Relaxed surfaces of Cu3Au4Mg (I4/mmm)

Miller indices refer to the conventional cell with roughly a = 4.2 Å, c = 13.9 Å. A slab's termination, or an adsorbate's site, needn't be the most stable one. Unless it was free, the lattice is the bulk crystal's, which may come from another functional.

A (114) slab (20 Au, 15 Cu and 5 Mg atoms), relaxed in r2SCAN:
40
Lattice="5.8329 0 0 2.9164 9.2112 0 0 0 23.4252" pbc="T T F"
Mg 2.919 3.791 7.055
Au 1.449 1.458 7.175
Au 4.39 1.461 7.174
Au 4.4 6.146 7.203
Au 7.27 6.144 7.201
Cu 2.917 8.349 7.242
Cu 5.835 3.78 7.321
Cu 5.837 8.398 7.275
Cu 2.917 6.509 9.395
Cu 5.834 6.452 9.42
Cu 2.918 1.879 9.484
Mg 5.835 1.885 9.457
Au 1.49 4.219 9.505
Au 4.346 4.22 9.506
Au 4.376 8.75 9.452
Au 7.294 8.752 9.453
Au 4.366 6.827 11.642
Au 7.298 6.829 11.643
Cu 2.914 4.56 11.733
Cu 5.835 4.605 11.693
Cu 2.916 9.188 11.713
Mg 5.833 9.188 11.713
Au 1.451 2.336 11.782
Au 4.384 2.338 11.783
Au 4.404 4.946 13.92
Au 7.259 4.946 13.921
Cu 5.831 7.286 13.941
Au 1.455 0.414 13.973
Au 4.373 0.415 13.973
Cu 2.915 2.713 14.005
Cu 5.833 2.657 14.03
Mg 2.915 7.28 13.968
Cu 2.914 5.386 16.104
Cu 2.912 0.767 16.151
Cu 5.833 0.816 16.183
Au 1.479 3.021 16.224
Au 4.349 3.02 16.222
Au 4.359 7.704 16.251
Au 7.3 7.708 16.251
Mg 5.83 5.374 16.37

A (116) slab (48 Au, 36 Cu and 12 Mg atoms), relaxed in r2SCAN:
96
Lattice="5.8329 0 0 0 22.572 0 0 0 25.3734" pbc="T T F"
Mg 2.916 0.586 7.339
Au 1.46 2.875 7.54
Au 4.372 2.875 7.54
Cu 0 0.762 7.614
Cu 2.916 4.982 7.942
Cu 0 4.998 8.013
Au 1.456 13.813 8.104
Au 4.377 13.813 8.104
Au 1.471 7.121 8.246
Au 4.362 7.121 8.246
Cu 0 15.935 8.398
Cu 2.916 15.934 8.362
Mg 0 9.303 8.726
Au 1.46 18.091 8.686
Au 4.373 18.091 8.686
Mg 0 20.363 8.73
Cu 2.916 9.199 8.999
Cu 2.916 20.253 9.112
Au 1.488 11.377 9.52
Au 4.345 11.377 9.52
Au 1.49 22.481 9.52
Au 4.343 22.481 9.52
Cu 0 2.19 9.741
Cu 2.916 2.239 9.74
Au 1.465 4.477 10.157
Au 4.367 4.477 10.157
Cu 0 13.452 10.247
Cu 2.916 13.503 10.267
Cu 0 6.781 10.55
Mg 2.916 6.809 10.536
Au 1.458 15.73 10.639
Au 4.375 15.73 10.639
Cu 0 17.99 11.032
Mg 2.916 18.002 11.015
Au 1.43 9.102 11.256
Au 4.403 9.102 11.256
Au 1.422 20.263 11.372
Au 4.411 20.263 11.372
Cu 0 11.32 11.824
Cu 2.916 11.267 11.85
Cu 2.916 22.449 11.782
Cu 0 22.513 11.755
Au 1.468 2.148 11.982
Au 4.365 2.148 11.982
Mg 0 4.471 12.435
Cu 2.916 4.487 12.432
Au 1.459 13.493 12.486
Au 4.374 13.493 12.486
Au 1.459 6.8 12.887
Au 4.374 6.8 12.887
Mg 0 15.821 12.938
Cu 2.916 15.805 12.942
Au 1.468 18.145 13.391
Au 4.365 18.145 13.391
Cu 0 8.972 13.549
Cu 2.916 9.025 13.524
Cu 0 20.352 13.619
Cu 2.916 20.416 13.591
Au 1.422 0.029 14.001
Au 4.411 0.029 14.001
Au 1.43 11.191 14.117
Au 4.403 11.191 14.117
Cu 0 2.303 14.342
Mg 2.916 2.291 14.358
Au 1.458 4.562 14.734
Au 4.375 4.562 14.734
Cu 0 13.512 14.824
Mg 2.916 13.483 14.837
Cu 0 6.841 15.126
Cu 2.916 6.789 15.106
Au 1.465 15.815 15.217
Au 4.367 15.815 15.217
Cu 0 18.102 15.633
Cu 2.916 18.054 15.633
Au 1.488 8.916 15.854
Au 4.345 8.916 15.854
Au 1.49 20.384 15.854
Au 4.343 20.384 15.854
Cu 2.916 0.04 16.262
Cu 2.916 11.093 16.375
Mg 0 10.99 16.647
Mg 0 22.502 16.643
Au 1.46 2.202 16.687
Au 4.373 2.202 16.687
Cu 0 4.357 16.976
Cu 2.916 4.358 17.011
Au 1.471 13.172 17.128
Au 4.362 13.172 17.128
Au 1.456 6.479 17.27
Au 4.377 6.479 17.27
Cu 0 15.294 17.361
Cu 2.916 15.31 17.432
Au 1.46 17.418 17.834
Au 4.372 17.418 17.834
Cu 0 19.531 17.76
Mg 2.916 19.707 18.035

A (112) slab (32 Au, 24 Cu and 8 Mg atoms), relaxed in r2SCAN with the first 28 atoms held:
64
Lattice="5.8329 0 0 0 15.4051 0 0 0 25.132" pbc="T T F"
Au 1.458 0.049 10.564
Au 4.375 0.049 10.564
Au 1.458 7.752 10.564
Au 4.375 7.752 10.564
Cu 0 5.494 11.216
Mg 2.916 5.494 11.216
Cu 0 13.197 11.216
Mg 2.916 13.197 11.216
Au 1.458 3.236 11.868
Au 4.375 3.236 11.868
Au 1.458 10.939 11.868
Au 4.375 10.939 11.868
Cu 0 1.072 12.559
Cu 2.916 1.109 12.573
Cu 0 8.775 12.559
Cu 2.916 8.811 12.573
Au 1.458 6.647 13.264
Au 4.375 6.647 13.264
Au 1.458 14.35 13.264
Au 4.375 14.35 13.264
Mg 0 4.39 13.916
Cu 2.916 4.39 13.916
Mg 0 12.092 13.916
Cu 2.916 12.092 13.916
Au 1.458 2.132 14.568
Au 4.375 2.132 14.568
Au 1.458 9.835 14.568
Au 4.375 9.835 14.568
Cu 0 3.098 7.525
Cu 2.916 3.159 7.522
Au 1.487 1.039 7.894
Au 4.346 1.039 7.894
Au 1.474 9.012 7.896
Au 4.358 9.012 7.896
Mg 0 6.781 8.28
Mg 0 14.207 8.384
Cu 2.916 6.816 8.549
Cu 2.916 14.256 8.617
Au 1.448 4.618 9.049
Au 4.385 4.618 9.049
Au 1.474 12.062 9.1
Au 4.359 12.062 9.1
Cu 0 2.291 9.869
Cu 2.916 2.264 9.871
Cu 2.916 9.924 9.886
Cu 0 9.964 9.857
Cu 0 15.365 15.246
Cu 0 7.62 15.261
Cu 2.916 7.593 15.263
Cu 2.916 15.325 15.275
Au 1.443 13.227 16.032
Au 4.39 13.227 16.032
Au 1.468 5.265 16.083
Au 4.365 5.265 16.083
Cu 0 11.033 16.515
Cu 0 3.068 16.583
Mg 2.916 11.082 16.748
Mg 2.916 3.102 16.852
Au 1.442 0.871 17.236
Au 4.391 0.871 17.236
Au 1.43 8.845 17.238
Au 4.403 8.845 17.238
Cu 0 6.725 17.61
Cu 2.916 6.786 17.607
